Relaxed structures from a DFT study of Al in place of Zr at the 180° domain wall on (100) in polar orthorhombic (Pca21) ZrO2

They can include metastable forms and reference structures, such as a clean host or a free molecule. Learned potentials proposed many of the starting structures, and made any amorphous part.

The defect with the wall at one place (AlO128Zr63, charge -1), relaxed in r2SCAN+rVV10:
192
Lattice="5.0826 5.0604 0 -5.0826 5.0604 0 -0.0706 -0.079 42.0612" pbc="T T T"
Zr 0.094 4.963 0.155
Zr 0.094 10.024 0.155
O -2.788 5.822 0.612
O 2.295 5.822 0.612
O -1.248 3.431 1.266
O -1.248 8.491 1.266
O 1.292 3.622 1.372
O 1.292 8.682 1.373
O -0.46 0.782 1.961
O -0.46 5.842 1.961
Zr -2.432 4.92 2.457
Zr 2.651 4.92 2.457
Zr 0.063 2.576 2.789
Zr 0.062 7.637 2.789
O -3.104 6.665 3.267
O 1.978 6.665 3.267
O -1.187 3.955 3.875
O 3.896 3.955 3.875
O -3.733 3.934 4.022
O 1.349 3.934 4.022
O -0.603 1.58 4.561
O -0.603 6.641 4.561
Zr -2.469 2.563 5.091
Zr -2.469 7.624 5.091
Zr 0.071 4.915 5.428
Zr 0.071 9.975 5.428
O -3.155 5.905 5.935
O 1.927 5.905 5.935
O -1.198 3.535 6.489
O -1.198 8.596 6.489
O 1.342 3.544 6.667
O 1.342 8.604 6.667
O -0.625 0.843 7.195
O -0.625 5.904 7.195
Zr -2.475 4.91 7.739
Zr 2.608 4.91 7.739
Zr 0.062 2.556 8.069
Zr 0.062 7.616 8.069
O -3.173 6.62 8.582
O 1.91 6.62 8.582
O -1.206 3.927 9.123
O 3.877 3.927 9.122
O -3.747 3.921 9.309
O 1.336 3.921 9.308
O -0.636 1.556 9.831
O -0.636 6.616 9.83
Zr -2.485 2.548 10.385
Zr -2.485 7.608 10.384
Zr 0.055 4.906 10.714
Zr 0.055 9.966 10.713
O -3.181 5.897 11.224
O 1.901 5.897 11.224
O -1.211 3.527 11.76
O -1.211 8.587 11.759
O 1.328 3.532 11.948
O 1.329 8.593 11.95
O -0.645 0.836 12.469
O -0.646 5.896 12.469
Zr -2.491 4.897 13.03
Zr 2.593 4.896 13.03
Zr 0.051 2.54 13.358
Zr 0.051 7.602 13.361
O -3.189 6.607 13.862
O 1.897 6.606 13.865
O -1.217 3.912 14.401
O 3.866 3.914 14.399
O -3.759 3.907 14.592
O 1.325 3.909 14.586
O -0.648 1.542 15.111
O -0.646 6.599 15.108
Zr -2.498 2.537 15.676
Zr -2.496 7.597 15.675
Zr 0.045 4.887 16
Zr 0.049 9.959 16.011
O -3.18 5.877 16.497
O 1.886 5.887 16.509
O -1.222 3.511 17.045
O -1.218 8.573 17.036
O 1.314 3.513 17.22
O 1.325 8.584 17.232
O -0.651 5.874 17.747
O -0.645 0.824 17.761
Zr -2.49 4.882 18.322
Zr 2.576 4.879 18.32
Zr 0.051 7.575 18.639
Zr 0.035 2.54 18.664
O -3.199 6.602 19.125
O 1.913 6.597 19.159
O -1.229 3.903 19.699
O 3.855 3.889 19.669
O 1.312 3.923 19.844
O -3.758 3.87 19.863
O -0.635 1.536 20.439
O -0.615 6.611 20.377
Zr -2.515 7.585 20.944
Zr -2.508 2.539 20.991
Zr 0.076 9.905 21.249
Zr 0.048 4.926 21.339
O -3.079 5.755 21.658
O 1.992 5.827 21.806
O -1.257 3.579 22.331
O -1.243 8.579 22.307
O 1.271 3.448 22.411
O 1.234 8.401 22.591
O -0.566 5.999 23.05
O -0.264 0.657 23.066
Zr -2.544 4.947 23.537
Zr 2.71 4.874 23.529
Al -0.079 7.625 23.742
Zr 0.019 2.505 23.883
O -2.912 6.798 24.216
O 3.004 6.736 24.311
O 1.33 4.169 24.941
O -1.175 8.737 24.918
O -1.222 3.973 24.99
O -3.729 4.256 25.093
O 0.539 6.797 25.371
O 0.29 1.774 25.808
Zr -2.607 2.649 26.028
Zr 2.385 2.605 26.083
Zr -0.001 5.07 26.345
Zr -0.08 9.981 26.424
O 3.015 5.882 26.899
O -1.93 5.969 26.867
O 1.197 3.597 27.513
O -1.342 3.614 27.638
O 1.19 8.597 27.554
O -1.345 8.662 27.659
O 0.614 0.859 28.225
O 0.574 5.963 28.183
Zr -2.606 4.949 28.681
Zr 2.455 4.97 28.691
Zr -0.077 2.617 29.001
Zr -0.071 7.688 29.042
O -1.944 6.675 29.57
O 3.148 6.687 29.567
O -3.878 3.993 30.142
O 1.184 3.98 30.117
O -1.346 3.982 30.287
O 3.731 3.981 30.3
O 0.595 1.626 30.843
O 0.618 6.672 30.835
Zr -2.611 2.604 31.332
Zr 2.456 2.595 31.327
Zr -0.073 4.954 31.663
Zr -0.071 10.019 31.667
O -1.932 5.947 32.221
O 3.15 5.948 32.224
O 1.189 3.584 32.753
O 1.191 8.639 32.759
O -1.35 3.578 32.93
O -1.353 8.637 32.933
O 0.612 0.883 33.481
O 0.607 5.942 33.479
Zr -2.619 4.95 33.977
Zr 2.462 4.951 33.975
Zr -0.081 2.598 34.309
Zr -0.082 7.659 34.307
O -1.935 6.663 34.863
O 3.149 6.664 34.862
O -3.898 3.963 35.394
O 1.185 3.961 35.392
O -1.358 3.973 35.565
O 3.724 3.973 35.566
O 0.597 1.603 36.126
O 0.598 6.662 36.125
Zr -2.627 2.59 36.618
Zr 2.456 2.59 36.618
Zr -0.085 4.942 36.954
Zr -0.085 10.001 36.955
O -1.952 5.926 37.498
O 3.13 5.926 37.498
O 1.179 3.573 38.036
O 1.179 8.633 38.037
O -1.367 3.549 38.18
O -1.368 8.61 38.18
O 0.55 0.84 38.792
O 0.55 5.901 38.792
Zr -2.617 4.93 39.256
Zr 2.466 4.93 39.256
Zr -0.121 2.587 39.589
Zr -0.121 7.647 39.589
O -2.092 6.723 40.097
O 2.991 6.723 40.097
O -3.846 3.886 40.685
O 1.236 3.886 40.684
O -1.307 4.074 40.79
O 3.776 4.074 40.79
O 0.239 1.685 41.446
O 0.239 6.745 41.446
Zr -2.648 2.544 41.89
Zr 2.434 2.544 41.89

The defect with the wall at one place (AlO128Zr63, charge -1), relaxed in r2SCAN+rVV10:
192
Lattice="5.0826 5.0604 0 -5.0826 5.0604 0 -0.0706 -0.079 42.0612" pbc="T T T"
Zr 0.096 4.95 0.16
Zr 0.096 10.01 0.16
O -2.783 5.811 0.612
O 2.3 5.811 0.612
O -1.245 3.425 1.269
O -1.245 8.485 1.269
O 1.296 3.613 1.373
O 1.296 8.674 1.373
O -0.455 0.775 1.963
O -0.455 5.835 1.963
Zr -2.431 4.917 2.459
Zr 2.652 4.917 2.459
Zr 0.064 2.572 2.789
Zr 0.064 7.632 2.789
O -3.101 6.665 3.265
O 1.982 6.665 3.265
O -1.185 3.956 3.874
O 3.898 3.956 3.874
O -3.732 3.935 4.018
O 1.351 3.935 4.018
O -0.602 1.584 4.559
O -0.602 6.644 4.559
Zr -2.468 2.569 5.089
Zr -2.468 7.63 5.089
Zr 0.072 4.919 5.424
Zr 0.072 9.98 5.424
O -3.155 5.912 5.928
O 1.928 5.912 5.928
O -1.198 3.544 6.485
O -1.198 8.604 6.485
O 1.343 3.553 6.659
O 1.343 8.613 6.659
O -0.623 0.853 7.188
O -0.623 5.913 7.188
Zr -2.477 4.924 7.732
Zr 2.606 4.924 7.732
Zr 0.06 2.569 8.061
Zr 0.06 7.629 8.061
O -3.173 6.637 8.572
O 1.91 6.637 8.572
O -1.207 3.946 9.114
O 3.876 3.946 9.113
O -3.749 3.939 9.296
O 1.334 3.94 9.296
O -0.639 1.577 9.819
O -0.639 6.637 9.819
Zr -2.487 2.571 10.374
Zr -2.487 7.632 10.373
Zr 0.053 4.928 10.701
Zr 0.053 9.987 10.701
O -3.184 5.921 11.21
O 1.897 5.921 11.21
O -1.214 3.553 11.748
O -1.214 8.613 11.746
O 1.326 3.558 11.934
O 1.326 8.62 11.935
O -0.648 0.864 12.452
O -0.649 5.924 12.453
Zr -2.496 4.928 13.016
Zr 2.588 4.928 13.015
Zr 0.045 2.572 13.341
Zr 0.046 7.631 13.344
O -3.196 6.638 13.846
O 1.892 6.64 13.847
O -1.221 3.948 14.384
O 3.863 3.949 14.378
O -3.763 3.941 14.574
O 1.319 3.942 14.571
O -0.659 1.579 15.087
O -0.657 6.634 15.086
Zr -2.501 2.576 15.659
Zr 2.581 2.575 15.657
Zr 0.037 4.928 15.983
Zr 0.042 10.001 15.987
O -3.193 5.923 16.483
O 1.874 5.93 16.484
O -1.228 3.556 17.025
O -1.223 8.619 17.003
O 1.311 3.558 17.209
O 1.317 8.63 17.214
O -0.663 0.877 17.725
O -0.666 5.926 17.724
Zr -2.502 4.927 18.307
Zr 2.573 4.929 18.297
Zr 0.028 2.581 18.643
Zr 0.043 7.629 18.61
O -3.219 6.632 19.123
O 1.893 6.652 19.122
O 3.858 3.935 19.608
O -1.237 3.949 19.675
O 1.307 3.961 19.843
O -3.771 3.934 19.862
O -0.663 6.641 20.348
O -0.657 1.579 20.393
Zr 2.573 2.581 20.919
Zr -2.513 2.577 20.95
Zr 0.045 4.993 21.307
Zr 0.039 9.967 21.267
O 1.923 5.892 21.731
O -3.129 5.86 21.77
O -1.312 8.725 22.174
O -1.252 3.612 22.328
O 1.287 3.492 22.456
O 1.229 8.504 22.538
O -0.561 0.854 23.036
O -0.49 6.036 23.058
Zr -2.52 4.92 23.548
Zr 2.635 4.856 23.508
Zr 0.035 2.589 23.898
Al 0.476 7.379 23.905
O 2.136 6.689 24.297
O -3.15 6.647 24.443
O -3.768 3.944 25.025
O -1.234 3.953 24.953
O 1.281 4.015 25.027
O 3.811 4 24.985
O -0.215 6.827 25.566
O -0.474 1.629 25.745
Zr -2.473 2.547 26.141
Zr -2.4 7.684 26.076
Zr 0.023 5.01 26.443
Zr 0.046 9.892 26.379
O -2.179 5.816 26.913
O 2.289 5.771 26.883
O 1.305 3.354 27.572
O -1.245 3.565 27.646
O 1.294 8.446 27.603
O -1.244 8.752 27.655
O 0.522 0.747 28.224
O 0.295 5.772 28.382
Zr -2.573 4.903 28.713
Zr 2.385 4.898 28.737
Zr -0.019 2.523 29.024
Zr -0.068 7.641 29.086
O 3.109 6.635 29.523
O -2.018 6.686 29.577
O 1.199 3.939 30.175
O -3.87 3.957 30.176
O -1.33 3.916 30.304
O 3.746 3.923 30.321
O 0.584 1.579 30.871
O 0.608 6.649 30.879
Zr -2.601 2.56 31.341
Zr 2.465 2.555 31.365
Zr -0.071 4.905 31.687
Zr -0.061 9.963 31.688
O -1.932 5.893 32.23
O 3.145 5.897 32.224
O 1.193 3.539 32.783
O 1.205 8.59 32.784
O -1.343 3.533 32.944
O -1.345 8.596 32.952
O 0.613 0.838 33.5
O 0.604 5.895 33.503
Zr -2.612 4.908 33.995
Zr 2.467 4.916 33.991
Zr -0.072 2.559 34.326
Zr -0.072 7.62 34.326
O -1.934 6.629 34.873
O 3.149 6.632 34.872
O -3.891 3.932 35.413
O 1.191 3.931 35.411
O -1.351 3.939 35.576
O 3.731 3.94 35.578
O 0.6 1.574 36.141
O 0.602 6.634 36.142
Zr -2.621 2.562 36.632
Zr 2.462 2.562 36.63
Zr -0.08 4.911 36.967
Zr -0.08 9.971 36.967
O -1.948 5.897 37.506
O 3.134 5.897 37.506
O 1.185 3.546 38.049
O 1.185 8.606 38.05
O -1.363 3.524 38.188
O -1.363 8.584 38.189
O 0.552 0.815 38.802
O 0.552 5.875 38.802
Zr -2.612 4.91 39.265
Zr 2.47 4.91 39.265
Zr -0.116 2.564 39.596
Zr -0.116 7.625 39.597
O -2.091 6.706 40.102
O 2.992 6.705 40.102
O -3.844 3.87 40.692
O 1.239 3.87 40.692
O -1.303 4.056 40.795
O 3.779 4.056 40.795
O 0.239 1.672 41.454
O 0.239 6.732 41.454
Zr -2.643 2.533 41.895
Zr 2.439 2.533 41.895

The defect with the wall at one place (AlO128Zr63, charge -1), relaxed in r2SCAN+rVV10:
192
Lattice="5.0826 5.0604 0 -5.0826 5.0604 0 -0.0706 -0.079 42.0612" pbc="T T T"
Zr 0.098 4.95 0.159
Zr 0.098 10.011 0.159
O -2.781 5.813 0.609
O 2.302 5.813 0.609
O -1.242 3.427 1.267
O -1.242 8.488 1.267
O 1.299 3.615 1.371
O 1.299 8.675 1.371
O -0.452 0.778 1.961
O -0.452 5.838 1.961
Zr -2.428 4.921 2.458
Zr 2.655 4.921 2.458
Zr 0.068 2.575 2.788
Zr 0.068 7.635 2.788
O -3.098 6.669 3.262
O 1.985 6.669 3.262
O -1.181 3.961 3.872
O 3.901 3.96 3.871
O -3.729 3.939 4.015
O 1.354 3.939 4.015
O -0.599 1.589 4.556
O -0.599 6.649 4.556
Zr -2.464 2.575 5.088
Zr -2.464 7.635 5.088
Zr 0.075 4.924 5.422
Zr 0.075 9.985 5.422
O -3.152 5.917 5.925
O 1.931 5.917 5.925
O -1.195 3.55 6.482
O -1.194 8.61 6.482
O 1.347 3.559 6.656
O 1.347 8.62 6.656
O -0.62 0.86 7.184
O -0.62 5.92 7.184
Zr -2.473 4.931 7.73
Zr 2.61 4.931 7.73
Zr 0.064 2.576 8.059
Zr 0.064 7.636 8.059
O -3.169 6.644 8.569
O 1.914 6.644 8.569
O -1.202 3.954 9.111
O 3.88 3.954 9.11
O -3.745 3.947 9.294
O 1.338 3.947 9.294
O -0.636 1.585 9.816
O -0.636 6.645 9.815
Zr -2.483 2.58 10.372
Zr -2.483 7.641 10.372
Zr 0.057 4.937 10.7
Zr 0.057 9.997 10.699
O -3.182 5.931 11.207
O 1.9 5.932 11.207
O -1.21 3.562 11.744
O -1.21 8.623 11.741
O 1.331 3.569 11.932
O 1.331 8.63 11.934
O -0.646 0.876 12.447
O -0.647 5.935 12.448
Zr -2.492 4.94 13.015
Zr 2.593 4.939 13.014
Zr 0.049 2.582 13.338
Zr 0.05 7.641 13.342
O -3.195 6.648 13.843
O 1.894 6.649 13.845
O -1.217 3.96 14.38
O 3.868 3.96 14.371
O -3.759 3.951 14.575
O 1.323 3.953 14.571
O -0.659 1.59 15.081
O -0.657 6.643 15.081
Zr -2.496 2.589 15.658
Zr 2.586 2.587 15.656
Zr 0.042 4.939 15.981
Zr -5.035 4.957 15.986
O -3.192 5.939 16.482
O 1.87 5.949 16.487
O -1.223 3.571 17.021
O -1.216 8.635 16.989
O 1.316 3.575 17.216
O 1.324 8.647 17.218
O -0.666 0.899 17.718
O -0.67 5.942 17.718
Zr -2.495 4.94 18.31
Zr 2.578 4.944 18.299
Zr 0.028 2.6 18.648
Zr 0.051 7.637 18.6
O -3.227 6.637 19.129
O 1.888 6.655 19.136
O 3.869 3.942 19.578
O -1.234 3.966 19.673
O -3.765 3.937 19.869
O 1.312 3.97 19.864
O -0.669 6.652 20.341
O -0.67 1.587 20.383
Zr 2.581 2.591 20.918
Zr -2.513 2.588 20.967
Zr 0.054 9.986 21.247
Zr 0.057 5.038 21.332
O -3.151 5.886 21.783
O 1.913 5.921 21.765
O -1.314 8.775 22.115
O -1.229 3.62 22.315
O 1.314 3.539 22.498
O 1.224 8.542 22.581
O -0.622 0.908 23.009
O -0.568 6.088 23.058
Zr -2.488 4.901 23.546
Zr 2.682 4.873 23.537
Zr 0.093 2.567 23.873
Al 0.304 7.477 24.016
O -3.193 6.587 24.424
O 1.947 6.605 24.395
O -1.074 8.858 24.793
O -1.145 3.932 24.94
O -3.685 3.868 25.096
O 1.43 3.922 25.107
O -0.596 1.527 25.67
O -0.462 6.637 25.652
Zr -2.429 2.526 26.146
Zr -2.348 7.591 26.088
Zr -4.929 4.867 26.426
Zr 0.145 4.895 26.47
O -3.023 5.838 26.969
O 2.023 5.848 27.014
O -1.137 8.618 27.533
O -1.143 3.538 27.569
O 1.409 3.473 27.682
O 1.393 8.546 27.693
O -0.411 0.764 28.347
O -0.437 5.838 28.352
Zr -2.42 4.909 28.75
Zr 2.673 4.9 28.753
Zr 0.157 2.558 29.065
Zr 0.154 7.623 29.082
O -2.762 6.759 29.514
O 2.324 6.756 29.517
O -1.236 3.809 30.255
O -3.776 4.131 30.255
O 1.308 4.134 30.251
O -1.233 8.861 30.251
O 0.297 1.706 30.998
O 0.298 6.764 30.997
Zr -2.632 2.571 31.377
Zr 2.442 2.567 31.378
Zr -0.056 4.909 31.698
Zr -0.055 9.974 31.702
O -2.05 5.843 32.165
O 3.035 5.842 32.165
O 1.212 3.501 32.822
O 1.214 8.561 32.821
O -1.33 3.549 32.943
O -1.331 8.608 32.941
O 0.566 0.799 33.528
O 0.566 5.86 33.527
Zr -2.618 4.904 33.997
Zr 2.464 4.904 33.995
Zr -0.072 2.558 34.331
Zr -0.072 7.617 34.328
O -1.956 6.64 34.848
O 3.127 6.64 34.849
O -3.889 3.933 35.424
O 1.193 3.933 35.424
O -1.349 3.934 35.575
O 3.734 3.935 35.574
O 0.591 1.577 36.146
O 0.59 6.638 36.146
Zr -2.623 2.56 36.631
Zr 2.46 2.561 36.63
Zr -0.078 4.907 36.969
Zr -0.078 9.967 36.968
O -1.954 5.891 37.496
O 3.128 5.891 37.496
O 1.188 3.541 38.053
O 1.187 8.602 38.053
O -1.361 3.521 38.186
O -1.361 8.582 38.186
O 0.549 0.81 38.802
O 0.549 5.871 38.802
Zr -2.611 4.908 39.264
Zr 2.472 4.908 39.264
Zr -0.113 2.563 39.596
Zr -0.113 7.624 39.597
O -2.092 6.706 40.098
O 2.991 6.706 40.098
O -3.841 3.87 40.691
O 1.242 3.87 40.691
O -1.301 4.056 40.792
O 3.782 4.056 40.792
O 0.237 1.673 41.453
O 0.237 6.733 41.453
Zr -2.64 2.535 41.894
Zr 2.443 2.534 41.894
